Relaxed structures: HfC on AlSb(110)

The contact is strained to fit the semiconductor's face, in one or more orientations, and the learned potential PET-MAD chose the terminations. DFT then relaxed each cell, with the semiconductor's middle held.

A periodic cell with two interfaces (Al44C55Hf66Sb48), relaxed in r2SCAN:
213
Lattice="8.7402 0 0 0 12.3606 0 2.6189 3.4922 40.0226" pbc="T T T"
Sb 2.185 1.545 1.093
Sb 6.555 1.545 1.093
Al 4.37 6.18 1.093
Al 8.74 6.18 1.093
Sb 2.185 7.725 1.093
Sb 6.555 7.725 1.093
Al 4.37 12.361 1.093
Al 8.74 12.361 1.093
Al 2.185 3.09 3.278
Al 6.555 3.09 3.278
Sb 4.37 4.635 3.278
Sb 8.74 4.635 3.278
Al 2.185 9.27 3.278
Al 6.555 9.27 3.278
Sb 4.37 10.816 3.278
Sb 8.74 10.816 3.278
Sb 2.185 1.545 5.463
Sb 6.555 1.545 5.463
Al 4.37 6.18 5.463
Al 8.74 6.18 5.463
Sb 2.185 7.725 5.463
Sb 6.555 7.725 5.463
Al 4.37 12.361 5.463
Al 8.74 12.361 5.463
Sb 4.343 4.596 7.545
Al 2.183 3.121 7.572
Al 6.498 3.094 7.589
Sb 8.69 4.579 7.611
Al 2.157 9.328 7.653
Al 6.565 9.271 7.679
Sb 4.385 10.807 7.665
Sb 8.727 10.9 7.779
Sb 2.413 1.659 9.74
Al 4.273 6.073 9.709
Sb 2.117 7.611 9.697
Sb 6.474 1.686 9.81
Al 8.68 6.112 9.779
Sb 6.422 7.599 9.769
Al 8.805 12.741 9.816
Al 4.43 12.272 9.91
Sb 9.152 4.825 12.124
Al 2.68 2.772 12.176
Sb 4.48 5.136 12.239
Al 5.696 8.386 12.24
Sb 8.286 9.616 12.247
Sb 4.177 10.732 12.164
Al 6.455 2.703 12.311
Al 1.665 7.692 12.311
Sb 8.826 13.014 12.467
Hf 4.53 3.274 14.509
Hf 2.157 5.571 14.47
Hf 8.513 7.797 14.548
Hf 6.148 10.032 14.546
Hf 1.372 2.17 14.605
Hf 7.677 4.44 14.577
Hf 5.327 6.698 14.589
Hf 2.987 8.932 14.553
Hf 9.295 11.153 14.608
Hf 3.78 12.31 14.579
Hf 6.932 13.464 14.621
C 3.473 7.053 15.649
C 5.041 1.427 15.684
C 8.224 2.58 15.678
C 2.672 3.711 15.674
C 5.83 4.806 15.681
C 9.027 5.909 15.666
C 6.672 8.205 15.707
C 1.105 9.259 15.679
C 4.27 10.445 15.693
C 7.456 11.535 15.684
C 1.896 12.689 15.687
Hf 3.222 1.833 17.149
Hf 9.594 4.093 17.125
Hf 3.993 5.176 17.114
Hf 7.196 6.318 17.146
Hf 1.637 7.44 17.123
Hf 4.821 8.581 17.148
Hf 7.992 9.675 17.148
Hf 2.443 10.813 17.138
Hf 6.392 2.955 17.154
Hf 5.61 11.928 17.153
Hf 8.789 13.049 17.161
C 1.355 2.198 18.378
C 4.535 3.32 18.372
C 7.712 4.448 18.377
C 2.151 5.566 18.376
C 5.331 6.695 18.371
C 8.514 7.813 18.379
C 2.951 8.937 18.381
C 6.127 10.064 18.384
C 9.31 11.186 18.384
C 3.745 12.313 18.389
C 6.923 13.434 18.381
Hf 8.252 2.578 19.733
Hf 2.685 3.698 19.739
Hf 5.862 4.825 19.731
Hf 9.047 5.948 19.729
Hf 3.48 7.07 19.721
Hf 6.662 8.193 19.736
Hf 9.843 9.319 19.73
Hf 4.275 10.442 19.744
Hf 7.46 11.565 19.744
Hf 1.897 12.691 19.743
Hf 5.073 13.809 19.742
C 6.398 2.954 21.044
C 9.577 4.077 21.043
C 4.013 5.201 21.032
C 7.189 6.322 21.039
C 1.629 7.449 21.038
C 4.808 8.578 21.04
C 7.985 9.699 21.041
C 2.424 10.825 21.043
C 5.604 11.947 21.045
C 3.22 14.195 21.047
C 8.78 13.069 21.05
Hf 10.102 2.206 22.349
Hf 4.543 3.327 22.347
Hf 7.717 4.451 22.334
Hf 2.155 5.577 22.332
Hf 5.329 6.703 22.325
Hf 8.515 7.831 22.331
Hf 2.944 8.952 22.334
Hf 6.129 10.078 22.34
Hf 9.31 11.204 22.347
Hf 3.746 12.325 22.354
Hf 6.928 13.449 22.351
C 8.257 2.585 23.718
C 2.699 3.71 23.707
C 5.873 4.825 23.7
C 9.053 5.957 23.696
C 3.491 7.081 23.689
C 6.668 8.207 23.693
C 9.846 9.342 23.696
C 4.286 10.47 23.706
C 7.462 11.589 23.717
C 1.902 12.711 23.722
C 5.082 13.826 23.718
Hf 9.58 4.084 24.94
Hf 4.007 5.223 24.918
Hf 7.187 6.337 24.901
Hf 10.356 7.463 24.925
Hf 4.794 8.59 24.91
Hf 7.983 9.717 24.938
Hf 5.597 11.963 24.946
Hf 6.404 2.955 24.957
Hf 2.413 10.827 24.954
Hf 8.785 13.077 24.965
Hf 3.207 14.199 24.97
C 5.347 6.702 26.345
C 4.553 3.331 26.441
C 7.735 4.441 26.397
C 2.176 5.612 26.359
C 8.525 7.852 26.359
C 2.963 8.968 26.371
C 6.167 10.091 26.381
C 9.315 11.218 26.409
C 3.765 12.347 26.431
C 10.144 14.607 26.421
C 6.943 13.493 26.46
Hf 5.877 4.863 27.485
Hf 9.025 5.983 27.491
Hf 3.483 7.098 27.475
Hf 6.652 8.185 27.466
Hf 9.828 9.31 27.535
Hf 4.313 10.459 27.513
Hf 8.325 2.618 27.582
Hf 2.698 3.801 27.55
Hf 7.459 11.613 27.562
Hf 1.884 12.695 27.578
Hf 5.051 13.842 27.582
Sb 7.114 6.172 29.744
Sb 2.482 10.703 29.693
Al 9.606 4.557 29.801
Al 4.207 5.479 29.782
Sb 10.373 7.357 29.847
Sb 4.759 8.413 29.832
Sb 7.661 9.686 29.764
Al 5.402 11.988 29.832
Al 8.953 12.691 29.925
Sb 2.778 14.45 29.914
Sb 6.721 14.567 29.999
Al 2.664 9.878 32.336
Al 2.589 3.298 32.376
Al 6.813 3.454 32.395
Sb 9.135 4.756 32.448
Sb 4.621 4.985 32.39
Sb 4.937 11.287 32.399
Sb 9.214 11.436 32.407
Al 7.129 9.826 32.463
Al 4.804 6.582 34.56
Al 9.174 6.582 34.56
Sb 2.619 8.127 34.56
Sb 6.989 8.127 34.56
Al 4.804 12.763 34.56
Al 9.174 12.763 34.56
Sb 2.619 14.308 34.56
Sb 6.989 14.308 34.56
Al 2.619 3.492 36.745
Al 6.989 3.492 36.745
Sb 4.804 5.037 36.745
Sb 9.174 5.037 36.745
Al 2.619 9.673 36.745
Al 6.989 9.673 36.745
Sb 4.804 11.218 36.745
Sb 9.174 11.218 36.745
Al 4.804 6.582 38.93
Al 9.174 6.582 38.93
Sb 2.619 8.127 38.93
Sb 6.989 8.127 38.93
Al 4.804 12.763 38.93
Al 9.174 12.763 38.93
Sb 2.619 14.308 38.93
Sb 6.989 14.308 38.93

A periodic cell with two interfaces (Al41C60Hf72Sb46), relaxed in r2SCAN:
219
Lattice="0 6.1803 0 -17.4805 0 0 -1.6964 -2.6875 38.3362" pbc="T T T"
Al -17.48 0 1.093
Al -13.11 0 1.093
Al -8.74 0 1.093
Al -4.37 0 1.093
Sb -15.295 1.545 1.093
Sb -10.925 1.545 1.093
Sb -6.555 1.545 1.093
Sb -2.185 1.545 1.093
Al -15.295 3.09 3.278
Al -10.925 3.09 3.278
Al -6.555 3.09 3.278
Al -2.185 3.09 3.278
Sb -17.48 4.635 3.278
Sb -13.11 4.635 3.278
Sb -8.74 4.635 3.278
Sb -4.37 4.635 3.278
Al -17.48 0 5.463
Al -13.11 0 5.463
Al -8.74 0 5.463
Al -4.37 0 5.463
Sb -15.295 1.545 5.463
Sb -10.925 1.545 5.463
Sb -6.555 1.545 5.463
Sb -2.185 1.545 5.463
Al -15.402 3.125 7.557
Al -10.864 3.221 7.569
Sb -13.176 4.534 7.598
Sb -8.563 4.573 7.584
Sb -4.493 4.586 7.61
Sb -17.431 4.795 7.629
Al -6.517 2.912 7.651
Al -2.17 3.192 7.7
Sb -2.209 1.464 10.017
Sb -13.594 1.482 10.128
Sb -6.321 1.6 10.058
Sb -16.416 2.632 10.128
Al -16.638 -0.466 10.15
Sb -10.789 -0.191 10.16
Sb -10.5 2.843 10.218
Al -13.789 4.774 10.21
Al -8.001 4.96 10.21
Al -5.107 5.285 10.192
Sb -2.263 4.543 10.292
Hf -3.915 1.397 12.438
Hf -12.606 -0.154 12.546
Hf -0.94 -0.154 12.516
Hf -6.755 -0.142 12.504
Hf -15.503 1.331 12.525
Hf -9.684 1.369 12.539
Hf -0.958 2.933 12.483
Hf -12.603 2.952 12.508
Hf -6.765 3.003 12.512
Hf -15.535 4.444 12.484
Hf -9.691 4.497 12.526
Hf -3.895 4.488 12.623
C -14.51 -0.191 13.717
C -8.678 -0.156 13.734
C -2.878 -0.142 13.692
C -17.425 1.386 13.702
C -11.584 1.399 13.694
C -5.785 1.422 13.704
C -14.521 2.913 13.704
C -8.664 2.937 13.686
C -2.86 2.912 13.698
C -17.437 4.469 13.698
C -11.599 4.482 13.723
C -5.804 4.508 13.769
Hf -16.48 -0.17 15.148
Hf -7.728 1.397 15.142
Hf -1.903 1.391 15.135
Hf -16.474 2.922 15.142
Hf -10.642 -0.159 15.165
Hf -4.829 -0.14 15.172
Hf -13.569 1.381 15.155
Hf -10.65 2.937 15.157
Hf -4.829 2.935 15.165
Hf -13.564 4.469 15.155
Hf -7.734 4.491 15.158
Hf -1.906 4.475 15.154
C -0.904 -0.16 16.448
C -0.907 2.931 16.449
C -15.472 4.472 16.449
C -12.557 -0.161 16.456
C -6.73 -0.149 16.459
C -15.47 1.381 16.451
C -9.643 1.392 16.458
C -3.811 1.393 16.453
C -12.553 2.924 16.453
C -6.732 2.935 16.465
C -9.647 4.478 16.458
C -3.819 4.483 16.459
Hf -14.501 -0.161 17.825
Hf -8.672 -0.155 17.829
Hf -2.843 -0.156 17.821
Hf -17.412 1.385 17.817
Hf -11.586 1.386 17.825
Hf -5.761 1.39 17.833
Hf -14.502 2.928 17.824
Hf -8.67 2.933 17.823
Hf -2.841 2.932 17.823
Hf -17.411 4.474 17.82
Hf -11.588 4.476 17.827
Hf -5.759 4.479 17.831
C -16.427 -0.16 19.165
C -10.599 -0.157 19.169
C -4.772 -0.159 19.172
C -13.514 1.386 19.166
C -7.684 1.386 19.171
C -1.858 1.385 19.166
C -16.426 2.931 19.164
C -10.6 2.933 19.17
C -4.772 2.931 19.172
C -13.514 4.476 19.167
C -7.685 4.477 19.17
C -1.858 4.476 19.167
Hf -18.351 -0.16 20.507
Hf -12.527 -0.156 20.508
Hf -6.698 -0.161 20.51
Hf -15.441 1.387 20.51
Hf -9.613 1.389 20.512
Hf -3.783 1.381 20.512
Hf -18.352 2.929 20.507
Hf -12.528 2.933 20.509
Hf -6.697 2.929 20.512
Hf -15.44 4.477 20.51
Hf -9.615 4.477 20.511
Hf -3.782 4.472 20.513
C -14.469 -0.154 21.881
C -8.638 -0.157 21.884
C -2.813 -0.167 21.881
C -17.381 1.385 21.882
C -11.557 1.392 21.88
C -5.726 1.379 21.886
C -14.47 2.936 21.879
C -8.639 2.933 21.883
C -2.815 2.925 21.883
C -17.378 4.476 21.881
C -11.554 4.482 21.878
C -5.723 4.469 21.886
Hf -16.382 -0.156 23.184
Hf -10.554 -0.151 23.178
Hf -4.72 -0.174 23.182
Hf -13.464 1.393 23.183
Hf -7.634 1.392 23.18
Hf -1.805 1.377 23.186
Hf -16.381 2.933 23.184
Hf -10.554 2.939 23.184
Hf -4.724 2.918 23.188
Hf -13.461 4.486 23.178
Hf -7.632 4.479 23.179
Hf -1.801 4.463 23.179
C -15.432 -1.695 24.624
C -9.594 -1.688 24.616
C -18.327 -0.169 24.614
C -6.679 -0.168 24.62
C -12.52 -0.149 24.613
C -15.416 1.404 24.638
C -9.592 1.409 24.628
C -3.759 1.359 24.633
C -18.337 2.915 24.621
C -12.511 2.941 24.618
C -6.671 2.924 24.638
C -3.778 4.445 24.636
Hf -17.318 -1.706 25.831
Hf -11.495 -1.689 25.806
Hf -5.662 -1.711 25.848
Hf -2.743 -0.208 25.799
Hf -14.429 -0.138 25.83
Hf -8.584 -0.134 25.786
Hf -17.345 1.385 25.842
Hf -11.526 1.382 25.823
Hf -5.674 1.352 25.823
Hf -2.756 2.892 25.826
Hf -14.402 2.959 25.806
Hf -8.581 2.957 25.824
Al -13.279 -1.439 28.114
Al -7.483 -1.395 28.133
Al -4.45 -0.233 28.146
Sb -10.51 2.894 28.129
Al -1.635 4.19 28.121
Sb -10.372 -0.188 28.161
Al -16.385 -0.142 28.166
Sb -1.734 1.127 28.242
Sb -13.525 1.425 28.227
Sb -7.511 1.502 28.214
Sb -4.725 2.837 28.216
Sb -16.259 2.965 28.184
Sb -3.915 -0.979 30.72
Sb -16.882 -0.923 30.736
Al -14.996 3.442 30.724
Al -5.848 3.438 30.747
Al -1.632 3.728 30.661
Sb -8.101 -1.371 30.778
Sb -12.735 -1.349 30.765
Al -10.426 3.518 30.758
Al -16.992 0.403 32.873
Al -12.622 0.403 32.873
Al -8.252 0.403 32.873
Al -3.881 0.403 32.873
Sb -14.807 1.948 32.873
Sb -10.437 1.948 32.873
Sb -6.066 1.948 32.873
Sb -1.696 1.948 32.873
Sb -16.992 -1.142 35.059
Sb -12.622 -1.142 35.059
Sb -8.252 -1.142 35.059
Sb -3.881 -1.142 35.059
Al -14.807 3.493 35.059
Al -10.437 3.493 35.059
Al -6.066 3.493 35.059
Al -1.696 3.493 35.059
Al -16.992 0.403 37.244
Al -12.622 0.403 37.244
Al -8.252 0.403 37.244
Al -3.881 0.403 37.244
Sb -14.807 1.948 37.244
Sb -10.437 1.948 37.244
Sb -6.066 1.948 37.244
Sb -1.696 1.948 37.244
